Relaxed structures: amorphous SiO2/HfO2 with an oxide layer of 75% W and 25% Gd

Each slab has the added oxide between SiO2 below and HfO2 above. Learned potentials melted, quenched and relaxed it. DFT then relaxed only its middle, for up to 12 steps.

A slab (Gd2Hf24O117Si24W6), relaxed in r2SCAN:
173
Lattice="10.5 0 0 0 10.5 0 0 0 30" pbc="T T F"
O 7.79 6.24 5.1
O 10.41 6.859 5.091
O 4.939 6.402 5.152
O 6.233 4.165 5.326
O 9.533 4.225 5.431
O 2.525 7.428 5.475
O 0.733 9.463 5.462
O 2.498 0.951 5.641
O 10.414 1.648 5.747
O 7.831 2.153 5.722
Si 6.339 5.727 5.656
Si 9.263 5.832 5.683
Si 0.988 7.881 5.811
O 5.089 1.95 5.884
Si 1.001 0.464 6.088
Si 6.422 2.822 6.193
Si 9.294 2.764 6.156
Si 3.802 6.824 6.267
Si 3.625 1.691 6.552
O 2.949 3.075 7.039
O 4.55 7.909 7.233
O 3.467 5.588 7.301
O 6.349 5.993 7.262
O 9.305 6.053 7.307
O 0.857 7.606 7.413
O 1.061 4.887 7.65
O 0.977 0.293 7.694
O 7.126 8.416 7.737
O 3.947 0.714 7.786
O 9.174 3.035 7.78
O 6.599 3.22 7.78
Si 2.572 4.368 7.913
Si 0.24 6.236 8.043
Si 5.906 7.375 7.968
O 9.079 9.995 8.426
O 6.504 0.295 8.53
Si 7.905 3.385 8.757
Si 7.565 9.588 8.756
Si 4.951 0.47 9.035
Si 0.061 10.386 8.959
O 2.72 4.08 9.491
O 0.228 6.41 9.643
O 5.654 7.198 9.569
O 7.991 4.772 9.655
O 0.737 9.154 9.8
O 7.713 2.271 9.91
O 4.791 9.606 9.944
O 10.45 1.093 9.98
O 4.577 1.659 10.051
O 7.381 9.06 10.277
Si 5.856 8.52 10.488
Si 2.286 3.801 11.043
Si 0.355 6.191 11.235
O 1.097 2.733 11.25
Si 8.004 5.054 11.276
Si 1.3 8.977 11.295
Si 7.65 2.214 11.53
O 2.814 8.673 11.536
Si 0.075 1.461 11.584
O 1.61 5.224 11.569
Si 4.538 1.885 11.673
O 9.386 5.758 11.736
O 3.655 3.297 11.796
O 6.736 5.945 11.784
O 8.933 1.327 11.946
O 6.154 1.851 12.033
O 7.94 3.696 12.111
O 0.511 7.66 12.052
O 5.803 8.284 12.1
O 0.787 10.382 12.081
O 3.857 0.753 12.573
Si 6.016 6.828 12.915
O 0.327 1.781 13.343
Gd 3.963 9.205 13.294
O 4.563 6.809 13.617
W 0.676 0.226 14.19
O 1.832 9.207 14.209
O 6.86 6.723 14.332
O 9.774 9.659 14.359
O 0.701 5.691 14.475
Hf 0.359 7.691 14.572
O 6.405 2.303 14.929
O 5.233 10.205 14.936
O 4.67 4.844 15.41
W 5.445 6.355 15.624
W 5.293 1.286 15.749
O 3.603 2.039 15.73
O 9.174 7.467 15.685
O 1.037 0.891 15.808
O 4.287 7.638 16.128
O 1.407 3.424 16.224
W 1.193 5.209 16.201
O 1.329 7.436 16.205
O 6.976 8.822 16.829
W 2.27 1.74 17.198
O 2.719 5.547 17.165
O 6.365 6.002 17.216
W 8.588 8.301 17.198
O 9.657 9.747 17.204
O 10.295 5.356 17.271
O 2.988 0.124 17.42
O 5.902 1.101 17.468
Gd 2.882 8.324 17.733
O 3.141 2.84 18.321
O 0.883 1.493 18.474
O 8.659 6.968 18.61
O 8.298 1.342 19.044
O 1.057 9.257 19.005
O 4.918 9.372 18.976
Hf 6.541 0.103 19.09
O 4.913 4.257 19.145
O 8.289 4.277 19.096
Hf 2.983 5.065 19.113
Hf 6.568 5.313 19.125
O 8.19 9.337 19.102
Hf 9.985 0.124 19.213
O 1.133 4.088 19.206
O 4.035 6.822 19.289
Hf 10.093 5.378 19.415
O 1.473 6.559 19.395
O 6.179 1.562 20.385
O 6.555 6.847 20.383
Hf 8.253 2.753 20.517
Hf 4.824 8.182 20.525
Hf 1.3 2.606 20.566
Hf 4.621 2.778 20.612
Hf 8.235 7.993 20.608
Hf 1.095 8.109 20.6
O 10.11 1.53 20.737
O 3.014 1.627 20.717
O 9.876 6.804 20.846
O 6.576 4.041 21.032
O 9.909 4.059 21.039
O 3.006 4.208 21.024
O 2.964 8.85 21.034
O 6.548 9.351 21.048
O 9.924 9.373 21.005
O 1.236 2.904 22.677
O 4.734 2.903 22.677
O 8.235 2.903 22.679
O 1.233 8.154 22.679
O 4.735 8.154 22.681
O 8.235 8.154 22.681
O 1.236 0.179 22.873
O 4.737 0.178 22.873
O 8.235 0.178 22.878
O 1.238 5.429 22.871
O 4.734 5.428 22.874
O 8.236 5.427 22.877
Hf 2.986 4.314 23.162
Hf 6.484 4.315 23.162
Hf 9.987 4.315 23.162
Hf 2.985 9.566 23.162
Hf 6.485 9.564 23.167
Hf 9.986 9.564 23.165
Hf 4.736 1.649 24.261
Hf 8.235 1.65 24.262
Hf 1.237 1.651 24.261
Hf 1.237 6.899 24.261
Hf 4.735 6.899 24.263
Hf 8.236 6.899 24.263
O 2.985 2.943 24.634
O 6.481 2.942 24.633
O 9.986 2.941 24.632
O 2.982 8.193 24.632
O 6.485 8.192 24.638
O 9.986 8.189 24.635
O 2.987 0.503 24.687
O 6.485 0.502 24.692
O 9.986 0.502 24.688
O 9.989 5.75 24.686
O 2.986 5.752 24.69
O 6.484 5.753 24.687

A slab (Gd2Hf24O117Si24W6), relaxed in r2SCAN:
173
Lattice="10.5 0 0 0 10.5 0 0 0 30" pbc="T T F"
O 7.074 5.351 5.1
O 8.519 3.264 5.171
O 4.987 6.878 5.26
O 9.658 9.838 5.292
O 0.181 1.954 5.439
O 5.812 2.971 5.538
O 0.359 4.674 5.452
O 2.232 6.563 5.53
O 10.15 7.222 5.463
O 7.643 7.976 5.541
O 3.707 4.437 5.575
Si 7.146 3.866 5.769
Si 6.57 6.749 5.75
Si 9.993 3.36 5.863
Si 3.713 6.039 5.923
Si 0.732 6.16 6.031
Si 9.18 8.419 5.967
Si 0.029 0.477 6.091
O 3.584 1.677 6.183
Si 4.358 3.107 6.272
O 1.559 10.446 6.299
Si 2.772 0.63 7.142
O 6.54 6.491 7.339
O 7.267 3.893 7.393
O 9.779 0.637 7.536
O 9.819 3.483 7.474
O 3.912 6.239 7.527
O 9.44 8.628 7.586
O 0.684 6.24 7.661
O 3.672 9.899 7.743
O 4.418 3.445 7.842
Si 8.556 4.02 8.348
O 2.139 1.494 8.37
Si 5.299 6.483 8.351
Si 9.726 9.904 8.612
O 8.817 5.601 8.671
Si 10.308 6.172 9.039
O 5.219 7.993 9.014
Si 4.178 9.248 9.12
Si 4.44 3.84 9.399
O 5.329 5.239 9.439
O 8.406 9.942 9.521
O 0.554 10.193 9.524
O 8.398 3.145 9.684
Si 1.35 1.125 9.755
O 2.86 8.676 9.842
O 2.934 4.108 9.913
O 0.552 5.098 10.013
O 10.254 7.528 9.956
O 4.79 10.434 10.05
O 0.274 2.198 10.273
O 4.851 2.553 10.351
O 2.557 1.077 10.844
Si 1.942 4.984 10.806
Si 4.183 1.17 10.939
Si 9.302 2.558 10.915
O 2.676 6.398 11.048
Si 8.347 10.152 11.117
Si 2.678 7.98 11.277
O 8.633 1.175 11.452
Si 10.331 7.879 11.587
O 6.824 9.792 11.575
O 6.523 6.948 11.891
O 1.317 8.492 11.941
O 9.291 9.09 11.864
O 9.352 3.533 12.15
O 3.988 8.369 12.191
O 1.685 4.365 12.297
W 5.853 8.446 12.356
O 4.499 0.872 12.518
O 10.098 6.605 12.486
O 3.44 2.91 13.613
Gd 9.87 4.872 13.645
Si 2.487 4.185 13.717
Si 3.929 1.408 13.978
O 3.342 5.544 14.009
O 6.244 8.643 14.048
O 10.204 0.515 14.42
O 2.582 0.541 14.48
O 1.257 4.085 14.777
O 8.303 5.888 14.862
O 5.031 1.251 15.121
O 5.515 5.791 15.435
W 1.016 0.303 15.499
W 3.53 6.536 15.631
O 1.826 7.103 15.69
O 4.292 8.127 15.779
Gd 5.835 9.781 16.045
W 7.102 6.204 16.127
O 3.207 3.141 16.424
O 9.402 3.296 16.385
O 0.703 9.288 16.42
O 7.139 7.887 16.61
O 0.885 1.629 16.69
Hf 1.384 3.645 16.866
O 6.652 2.626 16.965
O 3.473 5.675 17.17
O 0.612 5.467 17.311
O 4.367 0.064 17.416
Hf 4.553 2.145 17.444
O 7.308 0.011 17.488
O 7.477 5.085 17.508
W 8.185 3.265 17.656
Hf 1.11 7.611 17.655
O 4.928 3.657 18.741
O 8.494 1.783 18.834
O 10.051 7.238 18.834
O 2.237 8.949 18.778
O 2.895 1.573 18.872
O 1.845 3.874 18.882
O 5.235 6.508 19.036
O 9.178 4.119 19.062
O 5.618 1.299 19.231
O 2.063 6.486 19.215
W 7.265 0.103 19.29
Hf 0.344 5.228 19.448
Hf 3.78 5.222 19.358
Hf 3.801 10.332 19.377
O 5.881 9.351 19.569
O 8.537 9.414 19.657
Hf 2.027 2.447 20.609
Hf 5.512 7.594 20.631
Hf 5.429 2.723 20.681
Hf 9.111 2.656 20.739
Hf 2.073 7.931 20.733
Hf 9.338 7.876 20.704
O 7.229 3.507 20.785
O 0.342 3.783 20.892
O 3.676 3.782 20.89
O 3.804 8.924 20.867
O 7.483 0.951 21.041
O 0.317 1.332 21.041
O 7.407 6.987 21.029
O 0.435 8.957 21.02
O 3.781 1.135 21.134
O 0.282 6.386 21.136
O 3.823 6.385 21.138
O 2.079 2.31 22.767
O 5.584 2.307 22.767
O 9.082 2.31 22.77
O 2.079 7.561 22.769
O 5.584 7.557 22.764
O 9.085 7.558 22.765
O 2.083 5.031 22.964
O 5.582 5.03 22.957
O 9.083 5.03 22.966
O 2.081 10.283 22.966
O 5.583 10.279 22.96
O 9.082 10.281 22.961
Hf 3.833 0.894 23.25
Hf 3.833 6.145 23.248
Hf 7.333 6.144 23.247
Hf 0.331 0.897 23.253
Hf 7.332 0.896 23.251
Hf 0.333 6.146 23.253
Hf 2.082 3.558 24.353
Hf 5.582 3.559 24.35
Hf 9.082 3.559 24.357
Hf 2.081 8.809 24.354
Hf 5.583 8.807 24.35
Hf 9.081 8.808 24.351
O 0.332 2.264 24.728
O 3.832 2.262 24.722
O 7.333 2.264 24.727
O 0.33 7.514 24.727
O 3.834 7.511 24.723
O 7.333 7.513 24.72
O 0.333 4.707 24.78
O 3.833 4.704 24.776
O 7.328 4.707 24.777
O 0.329 9.956 24.778
O 3.833 9.954 24.777
O 7.331 9.955 24.778

A slab (Gd2Hf24O117Si24W6), relaxed in r2SCAN:
173
Lattice="10.5 0 0 0 10.5 0 0 0 30" pbc="T T F"
O 1.726 0.815 5.103
O 8.563 4.352 5.157
O 8.873 7.211 5.236
O 9.904 9.843 5.224
O 4.494 1.259 5.302
O 7.326 1.817 5.427
O 9.898 2.016 5.461
O 2.766 3.223 5.484
O 5.592 3.574 5.708
Si 0.227 0.651 5.765
Si 2.967 1.622 5.795
Si 8.563 2.838 5.842
Si 8.208 5.837 5.813
O 6.58 5.995 5.765
Si 5.797 2.002 5.97
O 1.761 5.754 5.989
Si 9.53 8.482 6.052
Si 2.728 4.519 6.438
Si 5.654 4.928 6.574
O 0.451 7.987 6.606
O 4.114 5.325 6.699
Si 1.43 6.865 7.14
O 8.553 8.902 7.265
O 0.432 0.506 7.381
O 2.876 1.287 7.389
O 8.64 5.703 7.383
O 5.712 1.647 7.541
O 8.455 3.114 7.456
O 2.737 7.598 7.77
O 2.188 3.916 7.853
O 4.38 9.671 7.869
O 6.353 4.644 8.02
Si 7.969 4.474 8.23
Si 1.719 0.686 8.364
O 0.811 6.047 8.392
Si 5.344 0.343 8.472
Si 3.288 8.78 8.669
O 6.681 10.021 8.683
Si 8.082 9.222 8.763
O 2.078 9.781 9.043
Si 1.801 4.942 9.081
O 3.232 5.519 9.537
O 7.876 7.792 9.5
O 1.401 1.668 9.624
O 8.467 4.411 9.733
O 5.72 6.4 9.837
O 9.057 10.027 9.804
O 4.756 0.742 9.933
O 3.784 8.092 10.031
Si 4.18 6.534 10.333
O 1.026 4.428 10.366
Si 6.924 7.136 10.611
Si 1.421 1.425 11.24
Si 8.279 4.618 11.324
Si 9.281 10.385 11.373
Si 4.445 0.661 11.527
O 0.332 0.268 11.577
O 7.72 6.103 11.562
O 6.365 8.238 11.628
O 2.93 1.139 11.716
O 8.236 1.066 11.81
O 7.204 3.52 11.819
Si 0.725 4.249 11.95
O 4.132 6.243 11.884
O 0.97 2.663 12.155
O 9.633 4.475 12.152
O 5.593 1.554 12.252
O 4.444 9.748 12.321
Si 7.11 2.043 12.443
O 9.057 9.146 12.443
O 1.598 5.135 12.939
Si 5.563 8.765 12.925
O 6.759 9.674 13.641
Gd 3.466 5.737 13.734
O 5.061 7.659 13.991
O 7.407 2.26 14.06
O 3.764 3.344 14.19
W 8.373 8.838 14.187
O 9.082 7.17 14.48
O 9.268 9.966 15.184
O 7.129 8.136 15.539
O 3.132 7.155 15.574
O 8.525 4.464 15.714
W 7.718 2.571 15.849
W 3.15 3.129 15.828
O 1.379 3.213 15.826
O 4.596 9.84 15.77
O 9.546 2.134 16.041
Hf 5.087 8.006 16.141
Hf 8.185 6.469 16.23
O 0.831 5.79 16.364
O 7.099 0.966 16.467
O 6.173 3.439 16.463
O 1.079 8.834 16.518
O 3.654 4.705 16.559
O 3.711 1.78 16.908
Hf 10.251 3.967 16.944
O 6.219 6.183 16.863
W 1.798 7.255 16.886
O 9.17 7.949 17.335
Hf 5.339 0.21 17.365
Gd 9.925 10.127 17.394
O 9.236 5.589 17.848
O 5.793 8.895 17.828
O 8.448 2.906 17.905
Hf 5.273 4.728 17.875
O 3.333 7.482 18.007
O 0.795 3.6 18.624
O 1.076 7.078 18.715
O 1.215 0.477 18.754
O 4.011 0.227 18.956
O 3.868 3.541 19.029
O 6.534 0.841 19.083
O 6.477 3.702 19.127
W 9.43 7.11 19.113
Hf 2.863 1.826 19.317
O 9.147 0.781 19.545
W 7.951 2.208 19.531
O 7.684 7.181 19.467
O 4.677 5.898 19.614
O 9.906 8.865 19.617
Hf 2.727 7.312 20.029
O 9.91 5.846 20.336
O 9.129 3.22 20.455
Hf 0.496 4.101 20.526
O 4.33 8.495 20.491
Hf 0.424 10.471 20.482
Hf 5.983 7.238 20.587
Hf 5.315 10.496 20.568
Hf 5.247 3.724 20.689
O 4.222 1.843 20.859
O 1.447 2.029 20.896
O 1.977 5.52 20.949
O 1.723 8.982 20.934
O 6.791 2.195 21.101
O 6.744 9.117 21.078
O 6.572 5.402 21.181
O 0.374 0.263 22.679
O 5.623 0.264 22.685
O 0.377 3.763 22.678
O 5.627 3.764 22.684
O 0.375 7.265 22.679
O 5.624 7.266 22.684
O 2.902 0.265 22.878
O 8.152 0.265 22.881
O 2.906 3.764 22.877
O 8.154 3.765 22.881
O 2.903 7.264 22.878
O 8.152 7.267 22.882
Hf 1.791 2.015 23.162
Hf 7.041 2.015 23.169
Hf 1.793 5.513 23.162
Hf 7.042 5.515 23.168
Hf 1.79 9.014 23.162
Hf 7.039 9.016 23.171
Hf 4.374 0.264 24.269
Hf 9.628 0.264 24.265
Hf 4.377 3.763 24.268
Hf 9.63 3.764 24.266
Hf 4.375 7.263 24.268
Hf 9.628 7.265 24.265
O 0.423 2.015 24.633
O 5.672 2.014 24.641
O 0.424 5.512 24.633
O 5.672 5.514 24.638
O 0.423 9.015 24.636
O 5.671 9.014 24.643
O 3.23 2.015 24.691
O 8.482 2.015 24.694
O 3.231 5.514 24.692
O 8.484 5.517 24.693
O 3.23 9.014 24.69
O 8.483 9.016 24.694

A slab (Gd2Hf24O117Si24W6), relaxed in r2SCAN:
173
Lattice="10.5 0 0 0 10.5 0 0 0 30" pbc="T T F"
O 9.453 1.031 5.168
O 2.692 1.472 5.181
O 0.976 9.902 5.16
O 3.265 4.152 5.403
O 4.354 6.725 5.427
O 9.105 8.671 5.367
O 3.424 9.337 5.354
O 8.498 3.562 5.55
Si 9.963 10.041 5.68
O 0.69 3.065 5.799
O 5.934 4.643 5.838
Si 2.359 10.477 5.776
Si 2.338 2.895 5.931
O 8.193 6.123 5.894
Si 9.647 2.476 5.963
Si 4.397 5.188 6.042
Si 4.208 8.184 6.174
Si 7.524 4.675 6.278
Si 8.807 7.499 6.5
O 5.645 8.907 6.452
O 9.979 10.101 7.302
O 2.252 0.192 7.408
O 10.143 7.243 7.364
O 9.347 2.107 7.527
O 2.799 2.696 7.488
O 3.351 7.867 7.527
O 3.961 5.355 7.61
O 7.769 8.031 7.607
Si 6.704 9.219 7.637
O 7.481 0.161 7.654
O 7.533 4.379 7.865
Si 9.003 0.622 8.084
Si 2.952 1.328 8.352
Si 3.072 6.487 8.362
O 1.5 6.109 8.495
O 4.458 0.77 8.616
Si 0.168 6.91 8.79
O 5.927 9.156 9.066
Si 7.144 4.219 9.539
O 9.773 5.806 9.486
O 9.192 0.502 9.634
O 2.165 1.407 9.75
O 0.235 8.218 9.74
O 3.73 6.637 9.812
Si 4.933 10.211 9.764
O 5.721 4.911 9.888
O 6.975 2.63 9.979
O 3.659 9.399 10.358
O 8.158 4.678 10.789
Si 4.682 5.795 10.812
O 5.678 0.544 10.942
Si 9.559 5.477 11.046
Si 9.488 0.587 11.176
Si 1.843 1.446 11.334
Si 6.682 1.757 11.323
Si 0.034 8.222 11.359
O 0.218 1.542 11.492
O 5.632 6.865 11.589
O 0.301 4.713 11.754
O 3.626 5.096 11.816
O 9.598 6.966 11.794
Si 2.908 9.166 11.785
O 9.733 9.595 11.776
O 8.089 1.037 11.889
O 1.583 8.193 11.887
O 2.525 2.694 12.009
O 2.326 0.13 12.15
O 6.173 2.549 12.626
Hf 1.98 4.38 12.739
O 4.009 8.59 12.807
Si 5.452 7.797 12.885
O 6.662 8.756 13.214
Gd 8.183 10.093 13.936
O 5.158 6.706 14.119
Si 5.857 2.453 14.238
O 4.219 2.013 14.27
O 1.065 3.344 14.332
O 10.176 8.971 14.267
O 2.699 5.49 14.385
O 9.584 1.357 14.505
O 6.747 1.221 14.899
O 6.003 3.848 15.006
O 8.966 4.223 15.128
W 10.099 2.87 15.33
W 3.728 6.644 15.276
O 2.599 8.066 15.322
O 1.968 0.043 15.549
W 0.736 8.655 15.648
W 3.379 1.177 15.719
O 0.371 7.005 15.971
O 4.945 8.244 16.114
O 7.616 9.425 16.102
O 4.713 0.208 16.259
O 7.055 6.612 16.463
O 8.447 2.309 16.828
Gd 7.187 4.224 16.787
O 4.073 5.873 16.843
Hf 7.03 0.886 17.006
O 3.146 2.314 17.048
O 0.349 2.716 17
W 6.484 8.202 16.957
O 10.359 9.445 17.016
O 5.853 2.229 17.712
O 8.826 5.721 17.748
O 6.143 9.805 18.161
O 8.589 0.539 18.658
Hf 9.757 2.237 18.67
O 5.718 4.573 18.702
O 5.781 7.455 18.69
O 3.091 4.28 18.848
O 3.222 7.806 18.848
O 0.693 0.632 18.887
O 0.395 7.477 18.854
Hf 9.866 9.555 18.948
Hf 4.314 2.648 18.983
O 0.192 4.523 18.97
Hf 4.194 5.954 19.049
O 3.651 0.698 19.101
W 9.661 6.079 19.231
O 8.466 8.094 19.343
Hf 4.416 9.394 19.291
O 8.225 3.352 19.363
Hf 1.907 0.773 20.438
Hf 1.674 4.205 20.386
Hf 6.794 4.164 20.373
O 8.178 5.87 20.429
Hf 1.773 7.731 20.435
Hf 6.883 7.587 20.453
O 2.827 2.541 20.57
O 2.824 5.984 20.603
O 0.269 2.471 20.663
O 5.491 2.686 20.678
O 2.851 9.45 20.702
O 5.57 5.994 20.809
O 5.616 9.147 20.817
O 0.275 9.368 20.794
O 0.316 6.025 20.912
O 1.487 0.699 22.489
O 6.737 0.698 22.491
O 1.486 4.193 22.487
O 6.736 4.195 22.492
O 1.485 7.698 22.485
O 6.734 7.696 22.49
O 4.209 0.694 22.679
O 9.459 0.701 22.685
O 4.208 4.191 22.684
O 9.457 4.197 22.683
O 4.207 7.692 22.681
O 9.457 7.698 22.685
Hf 0.076 2.449 22.973
Hf 5.326 2.443 22.972
Hf 0.071 5.947 22.969
Hf 5.322 5.943 22.973
Hf 0.073 9.449 22.971
Hf 5.324 9.444 22.972
Hf 2.741 0.692 24.073
Hf 7.989 0.698 24.076
Hf 2.738 4.19 24.073
Hf 7.989 4.195 24.076
Hf 2.735 7.692 24.07
Hf 7.986 7.696 24.075
O 1.446 2.447 24.448
O 6.695 2.446 24.449
O 1.441 5.948 24.44
O 6.691 5.949 24.447
O 1.443 9.444 24.444
O 6.692 9.447 24.447
O 3.888 2.439 24.498
O 9.137 2.449 24.502
O 3.882 5.941 24.496
O 9.133 5.945 24.498
O 3.885 9.443 24.494
O 9.134 9.448 24.497

A slab (Gd2Hf24O117Si24W6), relaxed in r2SCAN:
173
Lattice="10.5 0 0 0 10.5 0 0 0 30" pbc="T T F"
O 9.097 1.572 5.019
O 8.231 4.339 5.108
O 7.171 6.848 5.109
O 8.261 9.441 5.165
O 0.413 10.182 5.408
Si 9.341 0.075 5.67
Si 8.939 3.014 5.811
O 5.529 4.785 5.78
Si 7.1 5.345 5.79
Si 7.196 8.347 5.797
O 5.653 8.899 5.815
O 3.192 10.084 5.76
O 5.599 0.946 5.994
O 2.897 3.779 6.232
O 10.487 3.394 6.322
Si 4.717 10.113 6.38
Si 1.708 10.411 6.392
O 1.726 1.472 6.831
O 7.702 2.66 6.835
Si 4.393 4.19 6.838
Si 1.526 3.075 6.896
Si 6.295 1.896 7.132
O 9.164 0.213 7.288
O 7.541 5.536 7.349
O 7.702 8.119 7.327
O 5.116 2.912 7.534
O 1.435 9.415 7.648
O 4.487 10.1 7.989
O 4.138 5.215 8.071
O 6.744 0.899 8.323
Si 7.386 6.855 8.293
O 1.603 3.578 8.429
Si 8.28 0.438 8.608
O 5.848 6.997 8.792
O 3.54 7.785 9.012
Si 4.395 6.414 9.111
O 0.472 0.446 9.335
Si 4.096 9.311 9.317
Si 1.352 9.626 9.296
O 8.878 1.713 9.447
O 8.423 6.702 9.498
O 8.025 9.656 9.626
O 2.8 10.039 9.905
Si 1.729 3.726 10.028
Si 10.215 1.463 10.31
O 0.728 8.534 10.335
O 5.351 9.368 10.308
O 0.679 2.688 10.65
O 3.288 3.522 10.558
O 1.244 5.136 10.686
O 4.295 5.944 10.676
Si 6.9 9.388 10.778
Si 8.19 6.738 11.097
O 6.631 2.643 11.298
O 6.983 7.827 11.355
Si 3.963 4.588 11.598
O 7.697 5.29 11.592
O 9.881 0.774 11.703
O 9.471 7.291 11.84
Si 0.374 8.112 11.894
O 7.069 10.352 12.026
Si 6.916 3.981 12.129
Si 1.295 5.373 12.342
O 5.36 4.516 12.44
O 1.394 6.998 12.485
O 2.854 4.948 12.719
O 1.953 0.762 12.75
O 3.753 9.258 12.781
O 4.545 1.296 12.91
Gd 4.928 7.572 12.882
Si 0.374 0.457 12.967
Hf 6.456 1.416 12.966
O 0.28 9.313 12.968
O 0.177 4.566 13.157
Si 3.381 0.225 13.362
O 7.666 3.292 13.422
O 10.246 1.419 14.085
O 6.431 8.241 14.273
Hf 9.635 3.318 14.487
O 6.459 0.481 14.814
O 4.219 6.801 14.789
O 3.309 0.157 14.972
O 8.677 9.417 15.34
W 6.935 9.415 15.595
O 8.557 2.217 15.8
O 0.764 3.551 15.766
O 8.593 4.694 15.754
W 4.112 7.064 16.54
O 2.587 5.681 16.574
O 1.028 0.8 16.651
O 2.74 8.332 16.704
O 5.481 8.356 16.668
Hf 2.656 10.323 16.782
Gd 9.48 0.514 16.87
O 3.297 3.007 16.943
W 1.91 4.107 17.045
O 6.361 2.772 17.05
W 7.972 3.665 17.12
O 5.08 5.677 17.232
O 7.152 9.938 17.414
O 0.257 5.315 17.693
O 4.426 0.084 17.764
O 10.119 8.866 17.784
O 9.3 2.8 18.105
Hf 5.061 1.966 18.387
O 7.4 4.84 18.352
O 4.256 7.458 18.814
Hf 5.586 9.185 18.834
O 1.736 10.137 18.91
O 1.813 4.063 19.021
O 6.784 7.511 18.966
O 3.218 1.865 19.207
O 1.483 7.455 19.165
O 9.74 0.508 19.268
Hf 5.584 5.715 19.263
O 5.022 3.716 19.416
W 0.305 9.052 19.379
O 6.333 0.766 19.489
W 0.367 5.665 19.465
O 9.593 6.968 19.656
Hf 10.142 2.449 19.949
O 9.795 4.436 20.196
O 4.078 9.339 20.4
Hf 3.003 7.482 20.545
Hf 8.024 0.268 20.56
Hf 3.314 3.565 20.606
O 3.962 5.669 20.585
Hf 7.87 7.431 20.622
Hf 2.905 0.472 20.651
O 9.303 9.12 20.65
O 1.329 2.069 21.012
O 8.585 2.095 20.956
O 1.468 5.773 21.015
O 6.705 5.851 20.996
O 6.746 9.127 20.971
O 1.507 9.118 21.108
O 4.099 1.984 21.421
O 2.617 0.377 22.694
O 7.869 0.385 22.701
O 2.619 3.881 22.695
O 7.869 3.875 22.701
O 2.618 7.379 22.699
O 7.868 7.379 22.7
O 0.09 0.378 22.889
O 5.341 0.38 22.89
O 0.091 3.88 22.892
O 5.341 3.878 22.893
O 0.09 7.379 22.893
O 5.342 7.378 22.894
Hf 1.205 2.129 23.176
Hf 6.458 2.129 23.186
Hf 1.206 5.63 23.181
Hf 6.455 5.628 23.183
Hf 1.206 9.129 23.18
Hf 6.456 9.13 23.181
Hf 3.869 0.377 24.279
Hf 9.121 0.379 24.284
Hf 3.869 3.877 24.282
Hf 9.121 3.878 24.285
Hf 3.87 7.377 24.283
Hf 9.12 7.378 24.284
O 2.575 2.13 24.649
O 5.016 2.127 24.708
O 7.826 2.132 24.663
O 10.269 2.128 24.705
O 2.575 5.629 24.656
O 5.017 5.627 24.708
O 7.826 5.63 24.656
O 10.268 5.629 24.707
O 2.575 9.133 24.654
O 5.016 9.128 24.705
O 7.826 9.133 24.654
O 10.268 9.129 24.707
